Relaxed structures from a DFT study of In on C's site in SiC (P63mc)

They can include metastable forms and reference structures, such as a clean host or a free molecule. Learned potentials proposed many of the starting structures, and made any amorphous part.

A periodic cell (C47InSi48, charge -1), relaxed in DD-RSH-CAM:
96
Lattice="0 0 10.0772 9.2335 5.3309 0 0 10.6619 0" pbc="T T T"
Si 4.634 2.677 0.008
Si 0.001 5.319 0.003
Si 3.097 5.339 0.008
Si 6.167 5.337 0.003
Si 1.538 7.975 0.008
Si 4.601 8.008 0.008
Si 3.068 10.668 0.002
Si 6.137 10.671 0.007
Si 7.698 13.307 0.007
C 1.6 2.7 1.782
C 7.631 8.032 1.778
C 0 10.588 1.778
C 0 5.319 1.894
C 3.09 5.338 1.888
C 6.165 5.336 1.895
C 1.541 7.979 1.888
C 4.603 8.002 1.888
C 3.068 10.666 1.894
C 6.142 10.671 1.888
C 4.63 13.333 1.888
C 7.694 13.312 1.888
Si 9.229 7.105 2.111
Si 3.081 1.79 2.513
Si 1.553 4.437 2.513
Si 4.624 4.446 2.523
Si -0.001 7.096 2.523
Si 3.078 7.106 2.529
Si 6.15 7.123 2.513
Si 1.528 9.758 2.513
Si 4.607 9.778 2.523
Si 7.676 9.77 2.513
Si 6.155 12.439 2.529
Si 7.705 15.092 2.513
In 0 1.776 4.418
C 1.602 4.537 4.408
C 4.632 4.45 4.415
C 0 7.09 4.414
C 3.081 7.105 4.412
C 6.043 7.12 4.408
C 1.594 9.66 4.408
C 4.602 9.781 4.414
C 7.623 9.875 4.408
C 3.195 12.444 4.408
C 6.157 12.442 4.412
C 7.649 15.002 4.409
Si 6.171 5.339 5.028
Si 3.121 5.371 5.034
Si 1.556 7.932 5.034
Si 4.562 8.013 5.034
Si 9.232 10.647 5.029
Si 3.066 10.666 5.029
Si 6.11 10.707 5.034
Si 4.676 13.344 5.034
Si 7.682 13.272 5.034
Si 1.86 2.848 5.175
Si 7.383 8.184 5.173
Si 0.009 10.297 5.172
C 0.001 5.326 6.919
C 3.096 5.341 6.926
C 6.16 5.333 6.918
C 1.542 7.973 6.926
C 4.6 8.005 6.926
C 3.075 10.663 6.919
C 6.138 10.674 6.926
C 4.636 13.336 6.926
C 7.695 13.307 6.926
C 1.603 2.701 7.032
C 7.632 8.033 7.031
C 0.002 10.589 7.03
Si 0.002 3.559 7.553
Si 3.13 3.583 7.593
Si 1.549 6.205 7.559
Si 4.625 6.232 7.559
Si 7.692 6.216 7.551
Si 0.003 8.827 7.593
Si 3.064 8.883 7.559
Si 6.107 8.915 7.593
Si 1.546 11.547 7.553
Si 7.688 11.538 7.559
Si 4.611 11.564 7.559
Si 6.173 14.215 7.559
C 0.002 3.557 9.439
C 7.694 6.218 9.438
C 1.544 11.549 9.439
C 3.136 3.586 9.454
C 1.548 6.202 9.455
C 4.63 6.234 9.456
C 0.003 8.82 9.452
C 3.062 8.888 9.455
C 6.101 8.919 9.452
C 7.69 11.534 9.455
C 4.607 11.565 9.455
C 6.176 14.219 9.456
Si 1.58 2.688 10.013
Si 7.654 8.02 10.01
Si 0.001 10.614 10.011

A periodic cell (C47InSi48, charge +1), relaxed in DD-RSH-CAM:
96
Lattice="0 0 10.0772 9.2335 5.3309 0 0 10.6619 0" pbc="T T T"
Si 0.004 5.325 0.011
Si 3.1 5.345 0.018
Si 6.16 5.332 0.013
Si 1.543 7.98 0.017
Si 4.604 8.006 0.016
Si 3.074 10.668 0.009
Si 6.145 10.67 0.018
Si 4.64 13.338 0.019
Si 7.697 13.307 0.013
C 1.609 2.705 1.784
C 7.637 8.02 1.791
C 9.226 15.915 1.78
C 0.002 5.319 1.906
C 3.093 5.345 1.9
C 6.162 5.333 1.906
C 1.538 7.989 1.905
C 4.609 8.004 1.898
C 3.068 10.668 1.905
C 6.152 10.658 1.905
C 4.636 13.331 1.902
C 7.696 13.31 1.896
Si 0.011 1.766 2.066
Si 3.088 1.794 2.512
Si 1.56 4.447 2.513
Si 4.621 4.444 2.528
Si 3.078 7.116 2.525
Si 6.15 7.115 2.506
Si 1.518 9.774 2.5
Si 4.606 9.776 2.526
Si 7.691 9.751 2.502
Si 6.16 12.428 2.525
Si 9.231 12.428 2.527
Si 7.694 15.085 2.504
In 0.063 1.798 4.363
C 4.615 4.446 4.422
C 1.607 4.557 4.415
C 6.065 7.094 4.417
C 3.068 7.154 4.415
C 7.708 9.728 4.42
C 1.5 9.804 4.417
C 4.595 9.779 4.423
C 6.167 12.395 4.415
C 9.224 12.423 4.423
C 3.17 12.453 4.416
C 7.612 14.998 4.411
Si 3.114 5.397 5.048
Si 4.671 13.329 5.048
Si 0.023 5.319 5.054
Si 6.133 5.314 5.053
Si 1.522 7.977 5.051
Si 4.551 8.023 5.053
Si 3.065 10.692 5.053
Si 6.121 10.66 5.054
Si 7.67 13.248 5.051
Si 1.875 2.897 5.215
Si 9.114 15.606 5.234
Si 7.315 8.118 5.258
C 0.005 5.328 6.933
C 6.154 5.329 6.934
C 3.096 5.352 6.934
C 1.54 7.99 6.932
C 4.607 8.008 6.937
C 3.076 10.668 6.931
C 6.15 10.663 6.935
C 4.64 13.333 6.933
C 7.696 13.309 6.935
C 7.655 8.011 7.04
C 9.223 15.946 7.03
C 1.611 2.711 7.051
Si 0.02 3.57 7.579
Si 3.144 3.592 7.611
Si 1.552 6.213 7.573
Si 4.623 6.234 7.577
Si 7.673 6.203 7.592
Si 0.002 8.821 7.611
Si 3.067 8.891 7.574
Si 6.104 8.917 7.619
Si 7.695 11.537 7.575
Si 1.558 11.558 7.572
Si 4.616 11.563 7.573
Si 6.17 14.211 7.576
C 1.544 11.551 9.449
C 0.005 3.558 9.454
C 3.145 3.591 9.465
C 1.55 6.209 9.467
C 4.631 6.236 9.466
C 7.691 6.215 9.457
C 0.005 8.828 9.457
C 3.067 8.889 9.466
C 6.114 8.913 9.464
C 7.693 11.536 9.465
C 4.614 11.562 9.467
C 6.178 14.218 9.466
Si 1.593 2.696 10.013
Si 7.661 8.016 10.017
Si 0.001 10.613 10.011

A periodic cell (C47InSi48, charge +3), relaxed in DD-RSH-CAM:
96
Lattice="0 0 10.0772 9.2335 5.3309 0 0 10.6619 0" pbc="T T T"
Si 0.001 5.33 0.008
Si 3.092 5.344 0.01
Si 6.157 5.332 0.012
Si 1.544 7.979 0.02
Si 4.6 8.003 0.018
Si 3.077 10.664 0.008
Si 6.143 10.674 0.018
Si 4.635 13.333 0.01
Si 7.692 13.309 0.02
C 1.62 2.713 1.771
C 7.645 8.031 1.793
C 0.004 10.604 1.795
C 4.631 2.673 1.898
C 0.003 5.324 1.906
C 3.092 5.34 1.898
C 6.166 5.337 1.908
C 1.541 7.99 1.905
C 4.613 8.004 1.904
C 3.072 10.668 1.905
C 6.151 10.666 1.905
C 7.699 13.32 1.905
Si 0.031 1.799 2.027
Si 3.086 1.791 2.483
Si 1.555 4.444 2.483
Si 4.626 4.448 2.516
Si 0.001 7.101 2.52
Si 3.08 7.113 2.511
Si 6.157 7.12 2.492
Si 1.53 9.771 2.494
Si 4.611 9.779 2.52
Si 7.687 9.768 2.494
Si 6.159 12.438 2.511
Si 7.705 15.1 2.493
In 9.186 7.068 4.315
C 4.627 4.449 4.417
C 1.543 4.454 4.405
C 3.075 7.117 4.407
C 6.141 7.105 4.415
C 1.541 9.774 4.415
C 4.603 9.778 4.42
C 7.695 9.775 4.415
C 3.087 12.435 4.405
C 6.159 12.43 4.407
C 9.23 12.425 4.421
C 7.684 15.091 4.417
Si -0.001 5.332 5.067
Si 6.151 5.328 5.069
Si 3.12 5.369 5.052
Si 1.54 7.945 5.06
Si 4.564 8.017 5.056
Si 3.078 10.661 5.067
Si 6.111 10.69 5.059
Si 4.669 13.345 5.052
Si 7.685 13.271 5.056
Si 1.94 2.898 5.248
Si 7.294 8.22 5.294
Si 9.226 15.528 5.301
C 3.085 5.339 6.926
C 6.154 5.329 6.938
C 1.539 7.985 6.936
C 4.604 8 6.934
C 3.077 10.661 6.935
C 6.146 10.667 6.935
C 9.232 10.661 6.935
C 4.627 13.328 6.927
C 7.691 13.314 6.935
C 1.555 2.674 6.993
C 7.652 8.016 7.048
C 9.229 15.942 7.054
Si 3.145 3.592 7.605
Si 1.543 6.211 7.58
Si 4.622 6.229 7.58
Si 7.668 6.203 7.6
Si 3.067 8.883 7.582
Si 6.089 8.922 7.631
Si 9.229 8.914 7.588
Si 1.562 11.531 7.589
Si 7.688 11.541 7.582
Si 4.612 11.557 7.58
Si 9.232 14.137 7.635
Si 6.166 14.214 7.581
C 3.125 3.581 9.446
C 0.004 3.559 9.452
C 1.546 6.21 9.466
C 4.626 6.231 9.467
C 7.691 6.217 9.461
C 0.002 8.829 9.473
C 3.067 8.887 9.469
C 6.109 8.914 9.47
C 7.691 11.539 9.469
C 1.546 11.551 9.452
C 4.612 11.561 9.466
C 6.17 14.217 9.467
Si 1.586 2.693 10
Si 7.656 8.02 10.012
Si 0.001 10.617 10.014

A periodic cell (C47InSi48, charge +2, net moment 1 μB), relaxed in DD-RSH-CAM:
96
Lattice="0 0 10.0772 9.2335 5.3309 0 0 10.6619 0" pbc="T T T"
Si 0.003 5.328 0.009
Si 3.096 5.345 0.012
Si 6.158 5.332 0.013
Si 1.544 7.98 0.02
Si 4.601 8.005 0.017
Si 3.076 10.665 0.009
Si 6.145 10.673 0.019
Si 4.638 13.336 0.012
Si 7.694 13.309 0.018
C 1.623 2.715 1.771
C 7.643 8.026 1.794
C -0.001 10.601 1.794
C 0.003 5.322 1.906
C 3.094 5.345 1.897
C 6.164 5.335 1.908
C 1.54 7.992 1.906
C 4.612 8.005 1.9
C 3.071 10.668 1.905
C 6.152 10.663 1.905
C 4.636 13.334 1.897
C 7.699 13.317 1.901
Si 0.031 1.794 2.028
Si 3.093 1.793 2.495
Si 1.561 4.45 2.495
Si 4.623 4.446 2.523
Si 0 7.1 2.525
Si 3.079 7.116 2.519
Si 6.151 7.117 2.501
Si 1.525 9.774 2.5
Si 4.61 9.778 2.524
Si 7.689 9.761 2.499
Si 6.162 12.434 2.519
Si 7.699 15.094 2.502
In 0.019 1.777 4.344
C 4.617 4.444 4.42
C 1.578 4.509 4.409
C 3.067 7.137 4.411
C 6.089 7.096 4.417
C 7.704 9.745 4.419
C 1.518 9.794 4.419
C 4.599 9.776 4.423
C 3.141 12.442 4.409
C 6.165 12.409 4.411
C 9.226 12.424 4.423
C 7.643 15.039 4.417
Si 3.113 5.384 5.048
Si 4.673 13.332 5.048
Si 0.011 5.326 5.061
Si 6.137 5.317 5.061
Si 1.528 7.963 5.056
Si 4.553 8.017 5.054
Si 3.074 10.674 5.06
Si 6.117 10.671 5.057
Si 7.675 13.259 5.053
Si 1.921 2.897 5.223
Si 7.291 8.162 5.279
Si 9.165 15.563 5.276
C 0.001 5.33 6.934
C 3.089 5.345 6.928
C 6.152 5.328 6.936
C 1.537 7.987 6.935
C 4.604 8.003 6.936
C 3.077 10.663 6.934
C 6.147 10.663 6.935
C 4.633 13.329 6.928
C 7.693 13.311 6.936
C 1.581 2.691 7.016
C 7.65 8.013 7.048
C 9.225 15.941 7.049
Si 0.005 3.577 7.582
Si 3.143 3.591 7.603
Si 1.548 6.212 7.576
Si 4.62 6.23 7.578
Si 7.668 6.201 7.598
Si -0.001 8.812 7.627
Si 3.067 8.886 7.578
Si 6.094 8.919 7.626
Si 1.56 11.542 7.58
Si 7.69 11.539 7.579
Si 4.615 11.56 7.576
Si 6.167 14.211 7.578
C 0.005 3.558 9.452
C 3.136 3.587 9.45
C 1.548 6.21 9.466
C 4.629 6.234 9.466
C 7.69 6.216 9.462
C 0.003 8.829 9.47
C 3.067 8.888 9.467
C 6.111 8.914 9.469
C 7.692 11.538 9.467
C 1.545 11.552 9.451
C 4.614 11.561 9.466
C 6.175 14.218 9.466
Si 1.593 2.697 10.001
Si 7.657 8.018 10.014
Si 0 10.617 10.014

A periodic cell (C47InSi48, net moment 1 μB), relaxed in HSE06:
96
Lattice="0 0 10.0772 9.2335 5.3309 0 0 10.6619 0" pbc="T T T"
Si 3.095 5.338 0.004
Si 6.161 5.331 0
Si 1.537 7.975 0.004
Si 4.6 8.003 0.002
Si 9.232 10.648 -0.001
Si 6.138 10.666 0.003
Si 4.633 13.333 0.005
Si 7.693 13.304 0.002
C 1.6 2.697 1.775
C 7.632 8.021 1.781
C 9.227 15.916 1.776
C 3.087 5.337 1.885
C 6.16 5.33 1.892
C 1.534 7.978 1.887
C 4.602 7.999 1.883
C 9.23 10.645 1.892
C 3.064 10.662 1.892
C 6.143 10.658 1.886
C 4.629 13.327 1.886
C 7.691 13.304 1.883
Si 0.002 1.767 2.095
Si 3.081 1.787 2.504
Si 1.553 4.438 2.505
Si 4.62 4.441 2.516
Si 3.074 7.107 2.518
Si 6.145 7.114 2.502
Si 1.52 9.76 2.5
Si 4.603 9.773 2.517
Si 7.679 9.757 2.502
Si 6.153 12.428 2.517
Si 9.228 12.422 2.517
Si 7.696 15.082 2.5
In 0.034 1.793 4.372
C 4.62 4.442 4.409
C 1.599 4.538 4.404
C 3.068 7.124 4.404
C 6.038 7.101 4.404
C 1.542 9.725 4.406
C 4.597 9.775 4.41
C 7.659 9.796 4.409
C 3.188 12.442 4.403
C 6.163 12.412 4.403
C 9.226 12.416 4.41
C 7.629 14.997 4.403
Si 0.005 5.312 5.033
Si 6.146 5.322 5.033
Si 3.112 5.378 5.033
Si 1.534 7.951 5.035
Si 4.548 8.013 5.036
Si 3.063 10.673 5.032
Si 6.118 10.675 5.035
Si 4.676 13.329 5.033
Si 7.675 13.255 5.035
Si 1.863 2.857 5.18
Si 7.35 8.126 5.202
Si 9.173 15.625 5.19
C -0.001 5.32 6.918
C 3.093 5.342 6.922
C 6.155 5.325 6.919
C 1.536 7.977 6.922
C 4.598 8.003 6.925
C 3.07 10.661 6.917
C 6.139 10.663 6.923
C 4.637 13.329 6.922
C 7.693 13.302 6.923
C 1.607 2.702 7.029
C 7.639 8.017 7.024
C 9.226 15.928 7.017
Si 0.008 3.557 7.558
Si 3.135 3.583 7.594
Si 1.546 6.203 7.557
Si 4.621 6.229 7.559
Si 7.68 6.206 7.563
Si 3.06 8.883 7.559
Si 6.103 8.91 7.597
Si 1.547 11.55 7.554
Si 7.687 11.531 7.558
Si 4.607 11.558 7.557
Si 6.169 14.209 7.56
Si 9.231 14.151 7.594
C 0 3.554 9.437
C 7.69 6.213 9.439
C -0.001 8.823 9.447
C 1.54 11.546 9.435
C 3.136 3.584 9.451
C 1.543 6.202 9.453
C 4.627 6.23 9.453
C 3.061 8.885 9.453
C 6.107 8.91 9.45
C 7.688 11.532 9.452
C 4.606 11.559 9.453
C 6.171 14.215 9.454
Si 1.582 2.688 10.006
Si 7.657 8.014 10.009
Si 9.232 15.943 10.007
Si 3.067 10.664 10.076

A periodic cell (C47InSi48, net moment 1 μB), relaxed in DD-RSH-CAM:
96
Lattice="0 0 10.0772 9.2335 5.3309 0 0 10.6619 0" pbc="T T T"
Si 3.095 5.337 0.004
Si 6.161 5.331 -0.001
Si 1.537 7.974 0.004
Si 4.599 8.003 0.002
Si 6.137 10.666 0.003
Si 4.633 13.334 0.005
Si 7.694 13.303 0.002
C 1.601 2.698 1.775
C 7.63 8.022 1.779
C 9.227 15.915 1.776
C 3.087 5.336 1.885
C 6.161 5.331 1.892
C 1.534 7.978 1.888
C 4.602 8 1.883
C 9.23 10.644 1.891
C 3.063 10.663 1.891
C 6.142 10.658 1.886
C 4.63 13.327 1.887
C 7.691 13.305 1.884
Si 0.001 1.768 2.087
Si 3.081 1.788 2.503
Si 1.553 4.438 2.504
Si 4.62 4.441 2.516
Si 3.074 7.107 2.517
Si 6.145 7.115 2.501
Si 1.52 9.76 2.5
Si 4.601 9.773 2.516
Si 7.679 9.757 2.501
Si 6.154 12.428 2.517
Si 9.228 12.421 2.517
Si 7.696 15.083 2.501
In 0.036 1.793 4.376
C 4.621 4.443 4.409
C 1.599 4.541 4.403
C 3.068 7.123 4.403
C 6.038 7.102 4.403
C 1.544 9.722 4.406
C 4.595 9.776 4.409
C 7.657 9.8 4.408
C 3.188 12.442 4.402
C 6.163 12.412 4.403
C 9.225 12.415 4.41
C 7.628 14.995 4.403
Si 0.005 5.312 5.032
Si 6.149 5.323 5.032
Si 3.112 5.378 5.032
Si 1.534 7.949 5.036
Si 4.547 8.014 5.036
Si 3.062 10.674 5.032
Si 6.115 10.677 5.035
Si 4.677 13.33 5.033
Si 7.675 13.256 5.035
Si 1.867 2.863 5.182
Si 7.347 8.133 5.203
Si 9.174 15.617 5.194
C -0.001 5.319 6.917
C 3.094 5.342 6.922
C 6.155 5.325 6.918
C 1.536 7.975 6.923
C 4.597 8.003 6.925
C 3.069 10.661 6.917
C 6.139 10.663 6.923
C 4.638 13.329 6.922
C 7.692 13.301 6.924
C 1.607 2.702 7.03
C 7.639 8.018 7.024
C 9.226 15.926 7.022
Si 0.009 3.556 7.557
Si 3.136 3.582 7.594
Si 1.546 6.202 7.558
Si 4.622 6.229 7.559
Si 7.681 6.206 7.562
Si 3.059 8.883 7.559
Si 6.102 8.91 7.597
Si 1.547 11.55 7.554
Si 7.687 11.529 7.558
Si 4.607 11.559 7.557
Si 9.232 14.149 7.596
Si 6.17 14.209 7.56
C 0 3.554 9.436
C 7.69 6.212 9.438
C 0 8.822 9.449
C 6.106 8.91 9.45
C 1.54 11.546 9.435
C 3.136 3.584 9.451
C 1.544 6.202 9.453
C 4.627 6.23 9.453
C 3.061 8.884 9.453
C 7.688 11.531 9.452
C 4.606 11.559 9.453
C 6.172 14.214 9.454
Si 1.582 2.688 10.005
Si 7.657 8.014 10.008
Si 9.232 15.943 10.007
Si 9.232 10.648 10.076
Si 3.067 10.663 10.075
